Relaxed structures from a DFT study of one Fe atom on free-standing monolayer 1H-WS2 with one S vacancy in the upper face

They can include metastable forms and reference structures, such as a clean host or a free molecule. Learned potentials proposed many of the starting structures, and made any amorphous part.

A slab (FeS53W27), relaxed in r2SCAN+rVV10:
81
Lattice="14.2655 8.2362 0 -14.2655 8.2362 0 0 0 17" pbc="T T F"
S 14.234 8.237 6.794
S 4.726 2.748 6.917
S -1.622 2.769 6.857
S 1.561 2.765 6.857
S -6.364 5.492 6.927
S -3.203 5.497 6.921
S -0.029 5.511 6.908
S 3.143 5.495 6.922
S 6.304 5.492 6.927
S 9.462 5.483 6.905
S -11.108 8.236 6.856
S -7.954 8.24 6.922
S -4.786 8.239 6.934
S -1.617 8.244 6.927
S 1.558 8.244 6.927
S 4.727 8.238 6.934
S 7.894 8.24 6.924
S 11.045 8.236 6.855
S -6.374 10.979 6.927
S -3.2 10.98 6.923
S -0.03 10.982 6.916
S 3.142 10.979 6.921
S 6.315 10.979 6.927
S 9.479 10.984 6.916
S -1.629 13.711 6.855
S 1.57 13.711 6.856
S 4.742 13.721 6.906
W 1.527 0.902 8.374
W -0.03 3.65 8.436
W 11.073 6.412 8.434
W 12.677 9.138 8.371
W 3.13 14.65 8.434
W -0.031 14.676 8.37
W -3.19 3.653 8.468
W 3.129 3.651 8.469
W 6.306 3.66 8.488
W -7.957 6.408 8.482
W -4.782 6.406 8.493
W -1.615 6.407 8.483
W 1.555 6.407 8.483
W 4.722 6.405 8.494
W 7.897 6.408 8.483
W -9.558 9.15 8.47
W -6.376 9.153 8.494
W -3.199 9.158 8.494
W -0.03 9.158 8.488
W 3.14 9.158 8.493
W 6.316 9.152 8.494
W 9.499 9.15 8.471
W -4.785 11.9 8.483
W -1.609 11.915 8.469
W 1.551 11.912 8.468
W 4.725 11.9 8.482
W 7.899 11.897 8.488
S -1.571 2.684 9.993
S 1.51 2.681 9.996
S 4.708 2.738 10.039
S -3.189 5.476 10.046
S -0.03 5.468 10.028
S 3.129 5.475 10.046
S 9.502 5.505 10.029
S -11.21 8.23 9.997
S -7.978 8.238 10.046
S 7.918 8.238 10.047
S 11.154 8.228 9.996
S -3.189 11.003 10.046
S -0.029 11.003 10.039
S 3.131 11.002 10.045
S 9.497 10.975 10.04
S 4.703 13.742 10.027
S -1.581 13.809 9.994
S 1.522 13.801 9.991
S -6.373 5.492 10.052
S 6.313 5.491 10.052
S -4.786 8.239 10.057
S -1.612 8.237 10.052
S 1.553 8.237 10.052
S 4.726 8.238 10.057
S -6.371 10.987 10.052
S 6.311 10.987 10.052
Fe 14.214 8.213 10.206

A slab (FeS53W27), relaxed in r2SCAN+rVV10:
81
Lattice="14.2655 8.2362 0 -14.2655 8.2362 0 0 0 17" pbc="T T F"
Fe -0.001 1.886 6.369
S 1.702 2.783 7.35
S -0.001 16.374 7.259
S -1.704 2.781 7.351
S -0.001 5.517 7.442
S -11.044 8.229 7.379
S 11.043 8.229 7.38
S -1.574 13.7 7.43
S 1.571 13.7 7.43
S -6.345 5.495 7.495
S -3.195 5.516 7.473
S 3.193 5.516 7.473
S 6.343 5.495 7.495
S -7.909 8.237 7.485
S -4.756 8.244 7.506
S -1.589 8.246 7.496
S 1.587 8.247 7.496
S 4.754 8.244 7.506
S 7.907 8.238 7.486
S -9.467 10.989 7.47
S -6.33 10.978 7.498
S -3.166 10.978 7.496
S -0.001 10.975 7.493
S 3.164 10.978 7.496
S 6.328 10.979 7.499
S 9.465 10.989 7.47
S -4.772 13.712 7.467
S 4.77 13.712 7.468
W -0.001 3.626 8.928
W -12.685 9.081 8.854
W 12.684 9.078 8.855
W -0.003 14.713 8.938
W -3.203 3.663 9.011
W 3.202 3.664 9.01
W -11.11 6.42 8.981
W -7.934 6.409 9.048
W -1.588 6.396 9.033
W 1.586 6.396 9.033
W 7.932 6.409 9.048
W 11.107 6.42 8.981
W -9.522 9.149 9.019
W 9.52 9.148 9.019
W -1.577 11.91 9.044
W 1.574 11.91 9.044
W -4.759 6.408 9.061
W 4.757 6.409 9.061
W -6.342 9.153 9.066
W -3.168 9.156 9.068
W -0.001 9.152 9.061
W 3.166 9.156 9.068
W 6.34 9.153 9.066
W -7.915 11.898 9.055
W -4.747 11.901 9.055
W 4.745 11.901 9.055
W 7.913 11.898 9.055
S -1.545 2.638 10.461
S 1.544 2.638 10.461
S -11.203 8.238 10.529
S 11.201 8.237 10.529
S 1.54 13.825 10.55
S -0.001 5.414 10.55
S -9.551 5.516 10.59
S -6.352 5.493 10.62
S -3.159 5.466 10.603
S 3.157 5.467 10.603
S 6.35 5.493 10.62
S 9.548 5.516 10.59
S -7.957 8.24 10.61
S -4.756 8.236 10.631
S -1.581 8.216 10.618
S 1.579 8.216 10.618
S 4.754 8.236 10.631
S 7.955 8.24 10.61
S -9.522 10.97 10.596
S -6.333 10.989 10.625
S -3.156 11.003 10.622
S -0.001 10.999 10.618
S 3.153 11.003 10.623
S 6.331 10.989 10.625
S 9.52 10.97 10.597
S -1.544 13.825 10.55

A slab (FeS53W27), relaxed in r2SCAN+rVV10:
81
Lattice="14.2655 8.2362 0 -14.2655 8.2362 0 0 0 17" pbc="T T F"
S 0 0 6.794
S -4.757 2.745 6.915
S 4.755 2.746 6.912
S -1.593 2.761 6.856
S 1.591 2.767 6.854
S -9.494 5.48 6.901
S -6.335 5.489 6.924
S -3.173 5.49 6.92
S -0.003 5.509 6.904
S 3.171 5.494 6.919
S 6.333 5.49 6.924
S 9.494 5.482 6.907
S -11.075 8.233 6.853
S -7.923 8.237 6.919
S -4.756 8.235 6.931
S -1.589 8.241 6.925
S 1.585 8.242 6.924
S 4.753 8.237 6.931
S 7.92 8.236 6.919
S 11.075 8.232 6.857
S -6.345 10.977 6.924
S -3.173 10.977 6.919
S -0.002 10.981 6.914
S 3.167 10.979 6.92
S 6.343 10.976 6.924
S -1.601 13.711 6.857
S 1.595 13.712 6.853
W 1.557 0.898 8.37
W -0.001 3.649 8.434
W -11.104 6.411 8.431
W 11.105 6.412 8.435
W 12.705 9.135 8.373
W -0.001 14.673 8.371
W -3.159 3.646 8.468
W 3.159 3.65 8.465
W -6.338 3.658 8.485
W 6.335 3.658 8.485
W -7.928 6.405 8.479
W -4.753 6.401 8.491
W -1.586 6.404 8.481
W 1.582 6.405 8.48
W 4.75 6.403 8.491
W 7.924 6.406 8.481
W -9.527 9.148 8.466
W -6.346 9.149 8.491
W 9.524 9.147 8.467
W -3.171 9.155 8.491
W -0.002 9.156 8.486
W 3.167 9.157 8.491
W 6.343 9.15 8.491
W -4.756 11.897 8.481
W -1.583 11.91 8.466
W 1.577 11.915 8.468
W 4.753 11.898 8.479
S -4.741 2.736 10.038
S -1.537 2.675 9.996
S 1.538 2.679 9.99
S 4.737 2.736 10.036
S -9.532 5.503 10.025
S -6.344 5.489 10.049
S -3.16 5.471 10.044
S -0.001 5.466 10.026
S 3.157 5.473 10.043
S 6.34 5.489 10.049
S 9.53 5.503 10.026
S -11.18 8.226 9.99
S -7.948 8.235 10.042
S -1.584 8.235 10.049
S 1.58 8.235 10.05
S 7.944 8.236 10.044
S 11.172 8.23 9.995
S -6.343 10.984 10.049
S -3.162 10.999 10.044
S -0.002 11.001 10.037
S 3.158 11.002 10.043
S 6.339 10.985 10.049
S -1.553 13.796 9.993
S 1.55 13.808 9.994
S -4.757 8.235 10.054
S 4.753 8.237 10.053
Fe -14.237 8.236 10.206

A slab (FeS53W27), relaxed in r2SCAN+rVV10:
81
Lattice="14.2655 8.2362 0 -14.2655 8.2362 0 0 0 17" pbc="T T F"
Fe 12.638 7.296 6.369
S 0.091 0.053 7.258
S -1.598 2.799 7.379
S 1.622 2.752 7.43
S 9.495 5.482 7.443
S -11.072 8.265 7.43
S 11.013 8.325 7.352
S -1.55 13.611 7.351
S 1.625 13.689 7.379
S -4.777 2.785 7.47
S 4.768 2.753 7.493
S -9.482 5.489 7.467
S -6.336 5.506 7.499
S -3.173 5.51 7.485
S 0.012 5.516 7.467
S 3.183 5.492 7.496
S 6.337 5.492 7.496
S -7.918 8.247 7.496
S -4.755 8.237 7.506
S -1.58 8.235 7.495
S 1.601 8.232 7.499
S 4.756 8.236 7.506
S 7.899 8.249 7.473
S 0.023 10.944 7.47
S -6.341 10.979 7.496
S -3.173 10.953 7.473
S 3.185 10.97 7.485
S 6.342 10.987 7.495
W 1.529 0.884 8.938
W -1.513 0.952 8.855
W 11.134 6.428 8.929
W 0.067 14.685 8.854
W 0.001 3.647 8.981
W 3.17 3.65 9.044
W -3.155 3.657 9.019
W -11.107 6.414 8.981
W -1.577 6.402 9.048
W 7.94 6.417 9.033
W -9.52 9.157 9.044
W 9.499 9.182 9.011
W -4.739 11.905 9.033
W -1.564 11.871 9.011
W 1.59 11.911 9.019
W 4.756 11.906 9.048
W -6.34 3.675 9.055
W 6.347 3.664 9.061
W -7.927 6.416 9.055
W -4.749 6.408 9.066
W 1.593 6.4 9.055
W 4.76 6.405 9.068
W 0.012 9.145 9.056
W -6.339 9.156 9.068
W -3.164 9.152 9.061
W 3.175 9.156 9.066
W 6.344 9.157 9.061
S -1.526 2.657 10.529
S 1.528 2.664 10.55
S -11.195 8.229 10.55
S 11.216 8.26 10.461
S -1.504 13.82 10.461
S 1.537 13.823 10.529
S -4.732 2.746 10.597
S 4.747 2.741 10.617
S 0.005 5.449 10.59
S -9.545 5.516 10.59
S -6.344 5.499 10.625
S -3.151 5.466 10.61
S 3.166 5.471 10.622
S 6.367 5.5 10.618
S 9.584 5.534 10.551
S -7.945 8.243 10.622
S -4.748 8.241 10.631
S -1.575 8.23 10.62
S 1.59 8.23 10.625
S 4.762 8.24 10.631
S 7.959 8.243 10.604
S -6.319 11 10.618
S -3.148 11.008 10.604
S 0.012 11.001 10.597
S 3.158 11.011 10.61
S 6.34 10.994 10.62

A slab (FeS53W27), relaxed in r2SCAN+rVV10:
81
Lattice="14.2655 8.2362 0 -14.2655 8.2362 0 0 0 17" pbc="T T F"
S -0.011 0.017 6.691
S -7.924 8.244 6.738
S -11.107 8.258 6.698
S -9.485 10.991 6.726
S -1.589 13.727 6.748
S 1.544 13.724 6.713
S 4.732 13.732 6.734
S 1.594 2.758 6.753
S -6.348 5.493 6.778
S -3.166 5.459 6.823
S -0.023 5.451 6.834
S 3.163 5.516 6.76
S 6.353 5.514 6.768
S 9.519 5.513 6.786
S -4.748 8.22 6.785
S -1.595 8.19 6.816
S 1.562 8.223 6.785
S 4.748 8.25 6.775
S 7.942 8.258 6.815
S -6.321 10.982 6.754
S -3.166 10.969 6.779
S -0.022 10.963 6.773
S 3.136 10.977 6.755
S 6.313 10.986 6.777
S 9.467 10.974 6.864
S -1.599 2.668 7.02
S 11.156 8.324 6.952
W 1.557 0.904 8.245
W 3.215 3.666 8.297
W -7.958 6.423 8.309
W 4.752 6.413 8.329
W -9.52 9.158 8.287
W -6.348 9.151 8.322
W 3.15 9.158 8.335
W -7.912 11.899 8.307
W -4.751 11.896 8.333
W -1.584 11.902 8.336
W 1.557 11.909 8.314
W 4.708 11.91 8.315
W -3.148 14.631 8.348
W -0.021 14.695 8.252
W 3.127 14.665 8.27
W -3.29 3.642 8.44
W 0.071 3.63 8.418
W -4.769 6.401 8.361
W -1.595 6.369 8.404
W 1.581 6.398 8.357
W 7.926 6.415 8.356
W -3.177 9.145 8.355
W -0.011 9.143 8.353
W 6.319 9.155 8.355
W 7.854 11.921 8.359
W -1.341 0.807 8.516
W 9.437 9.176 8.458
S -11.163 8.237 9.832
S 1.534 13.805 9.839
S 1.719 2.69 9.87
S -6.406 5.535 9.903
S 3.186 5.478 9.892
S 6.333 5.479 9.889
S -7.96 8.247 9.871
S -4.778 8.244 9.909
S -1.594 8.236 9.929
S 1.582 8.238 9.911
S 4.728 8.238 9.902
S -9.484 10.974 9.862
S -6.343 10.98 9.883
S -3.169 10.992 9.904
S -0.004 10.991 9.899
S 3.132 11.006 9.887
S 6.254 11.002 9.903
S -4.75 13.711 9.905
S -1.535 13.766 9.888
S 4.697 13.758 9.855
S -3.201 5.487 9.965
S 0.027 5.478 9.953
S 11.121 8.108 10.037
S 7.862 8.215 9.965
S 9.284 11.042 10.078
Fe -2.963 1.984 10.288
S -0.953 2.468 10.309

A slab (FeS53W27, net moment 2 μB), relaxed in r2SCAN+rVV10:
81
Lattice="14.2655 8.2362 0 -14.2655 8.2362 0 0 0 17" pbc="T T F"
S -1.612 3.054 6.618
S 1.645 13.691 6.845
S 1.592 2.729 6.87
S -9.503 5.502 6.941
S -6.352 5.51 6.942
S 3.185 5.505 6.923
S -3.214 5.591 6.892
S 0.017 5.607 6.862
S -11.134 8.249 6.927
S -1.605 8.3 6.928
S 1.597 8.277 6.927
S 3.2 10.974 6.927
S 9.49 10.951 6.935
S 4.75 2.75 6.953
S 6.357 5.501 6.981
S 9.524 5.517 7.014
S 4.78 8.239 6.955
S 7.963 8.239 7.005
S 14.163 8.238 7.016
S -7.95 8.256 6.96
S -4.782 8.282 6.96
S -6.35 11.002 6.98
S -3.18 11.006 6.985
S -0.019 10.999 6.951
S 6.356 10.983 6.954
S -1.652 13.699 6.965
S 11.151 8.273 7.089
Fe -1.575 1.354 8.032
W -0.025 3.722 8.34
W -3.147 3.713 8.384
W 0.024 14.513 8.426
W 1.524 0.902 8.474
W -6.326 3.68 8.506
W 3.138 3.669 8.476
W 6.321 3.666 8.535
W -7.934 6.419 8.512
W -4.776 6.44 8.502
W 1.594 6.436 8.471
W 4.749 6.409 8.518
W -1.591 6.455 8.452
W -9.557 9.155 8.512
W -6.368 9.167 8.533
W -3.182 9.171 8.528
W -0.001 9.167 8.5
W 3.184 9.162 8.503
W 6.349 9.161 8.532
W -1.588 11.904 8.55
W 1.609 11.886 8.479
W 4.762 11.904 8.504
W 3.146 14.652 8.479
W 7.928 6.408 8.57
W 9.534 9.157 8.582
W -4.767 11.901 8.557
W -3.19 14.619 8.644
W 13.159 8.228 9.578
S -1.546 2.655 9.8
S 1.484 2.731 9.984
S -4.691 2.794 10.045
S -3.153 5.497 10.009
S -0.012 5.49 9.983
S 1.591 13.724 10.038
S 4.697 2.751 10.069
S -9.531 5.507 10.057
S -6.342 5.506 10.073
S 3.137 5.486 10.055
S 6.31 5.493 10.104
S -11.203 8.234 10.059
S -7.971 8.243 10.083
S -4.772 8.247 10.087
S -1.581 8.239 10.063
S 1.587 8.242 10.055
S 4.749 8.242 10.08
S 7.906 8.258 10.117
S -6.372 10.98 10.108
S -3.171 10.982 10.114
S 0.032 10.98 10.072
S 3.181 10.988 10.066
S 6.353 11.006 10.076
S -4.797 13.685 10.156
S -1.511 13.765 10.163
S 10.92 8.108 10.382

A slab (FeS53W27), relaxed in r2SCAN+rVV10:
81
Lattice="14.2655 8.2362 0 -14.2655 8.2362 0 0 0 17" pbc="T T F"
Fe -1.658 0.957 6.257
S -14.257 8.23 7.449
S -1.608 2.802 7.521
S 11.034 8.226 7.521
S -11.09 8.256 7.543
S 1.57 13.71 7.542
S 1.595 2.73 7.553
S -4.779 2.758 7.582
S 4.753 2.75 7.607
S -9.507 5.488 7.584
S -6.348 5.503 7.605
S -3.185 5.514 7.598
S 0.003 5.507 7.593
S 3.165 5.491 7.609
S 6.328 5.49 7.615
S -7.931 8.246 7.608
S -4.763 8.249 7.62
S -1.591 8.246 7.615
S 1.579 8.242 7.617
S 4.74 8.235 7.62
S 7.897 8.236 7.598
S -6.349 10.982 7.617
S -3.174 10.985 7.609
S -0.006 10.979 7.607
S 3.158 10.98 7.608
S 6.325 10.981 7.605
S -4.769 13.715 7.593
S -1.567 13.724 7.553
W -1.571 0.906 9.045
W 0.002 3.632 9.111
W -3.185 3.658 9.135
W -11.12 6.419 9.112
W -12.728 9.081 9.061
W 9.504 9.164 9.135
W -3.145 14.653 9.111
W 0.037 14.716 9.061
W 3.154 3.644 9.155
W -6.35 3.665 9.159
W 6.331 3.661 9.178
W -7.94 6.413 9.163
W -4.763 6.412 9.174
W -1.59 6.404 9.163
W 1.579 6.403 9.171
W 4.744 6.402 9.181
W 7.924 6.41 9.163
W -9.536 9.151 9.158
W -6.353 9.155 9.182
W -3.174 9.162 9.181
W -0.006 9.158 9.178
W 3.159 9.159 9.182
W 6.33 9.153 9.174
W -4.757 11.902 9.171
W -1.58 11.917 9.155
W 1.572 11.917 9.158
W 4.741 11.904 9.163
S 1.531 2.645 10.668
S -4.751 2.742 10.713
S -1.558 2.673 10.657
S 4.729 2.737 10.73
S -9.547 5.511 10.707
S -6.355 5.492 10.729
S -3.17 5.474 10.722
S -0.007 5.451 10.707
S 3.15 5.467 10.735
S 6.342 5.495 10.738
S 9.541 5.515 10.707
S -11.193 8.222 10.686
S -7.957 8.237 10.733
S -4.762 8.241 10.743
S -1.589 8.232 10.738
S 1.575 8.234 10.742
S 4.747 8.238 10.743
S 7.94 8.243 10.722
S 11.171 8.248 10.656
S -6.344 10.989 10.742
S -3.161 11.009 10.735
S -0.007 11.007 10.73
S 3.153 11.007 10.733
S 6.331 10.992 10.729
S -1.526 13.822 10.668
S 1.548 13.817 10.686

A slab (FeS53W27), relaxed in r2SCAN+rVV10:
81
Lattice="14.2655 8.2362 0 -14.2655 8.2362 0 0 0 17" pbc="T T F"
Fe -1.631 0.943 6.331
S -14.139 8.17 7.271
S 1.624 2.774 7.423
S -1.614 2.851 7.373
S 10.989 8.213 7.373
S -1.587 13.685 7.421
S -4.779 2.763 7.512
S 4.768 2.755 7.517
S -9.517 5.499 7.524
S -6.353 5.502 7.544
S -3.192 5.505 7.524
S 0.008 5.535 7.486
S 3.181 5.513 7.518
S 6.333 5.501 7.529
S -7.929 8.242 7.534
S -4.768 8.237 7.544
S -1.594 8.244 7.528
S -11.081 8.262 7.47
S 1.589 8.255 7.531
S 4.752 8.253 7.545
S 7.905 8.254 7.526
S -6.351 10.975 7.532
S -3.181 10.967 7.517
S 0.001 10.972 7.514
S 3.168 10.988 7.533
S 6.328 10.993 7.544
S -4.786 13.705 7.487
S 1.575 13.707 7.468
W -1.457 0.848 8.927
W 1.509 0.953 8.945
W -0.065 14.694 8.941
W 0.026 3.655 8.991
W -11.139 6.435 9.04
W -3.147 14.628 8.991
W -3.181 3.645 9.061
W -6.345 3.668 9.099
W 3.164 3.662 9.057
W 6.336 3.669 9.092
W -7.945 6.417 9.1
W -4.761 6.407 9.106
W -1.587 6.401 9.074
W 1.584 6.413 9.077
W 4.753 6.416 9.098
W 7.932 6.416 9.076
W -9.53 9.165 9.075
W -6.353 9.154 9.106
W -3.176 9.154 9.097
W -0.006 9.157 9.09
W 3.165 9.167 9.105
W 6.339 9.162 9.107
W 9.521 9.175 9.063
W -4.758 11.899 9.077
W -1.586 11.907 9.055
W 1.567 11.913 9.073
W 4.739 11.915 9.1
S -1.509 2.633 10.522
S 11.236 8.234 10.521
S -4.735 2.738 10.645
S 1.529 2.693 10.577
S 4.732 2.751 10.642
S -0.001 5.45 10.609
S -9.568 5.528 10.64
S -3.154 5.464 10.645
S 3.156 5.479 10.643
S 9.55 5.517 10.61
S 7.96 8.242 10.646
S -11.225 8.272 10.572
S -3.162 11.006 10.642
S -0.013 11.005 10.64
S -1.562 13.807 10.575
S 1.493 13.827 10.571
S -6.354 5.496 10.666
S 6.35 5.503 10.652
S -7.962 8.248 10.661
S -4.76 8.24 10.668
S -1.587 8.228 10.651
S 1.575 8.236 10.655
S 4.752 8.245 10.669
S -6.341 10.996 10.657
S 3.144 11.014 10.66
S 6.332 10.997 10.666
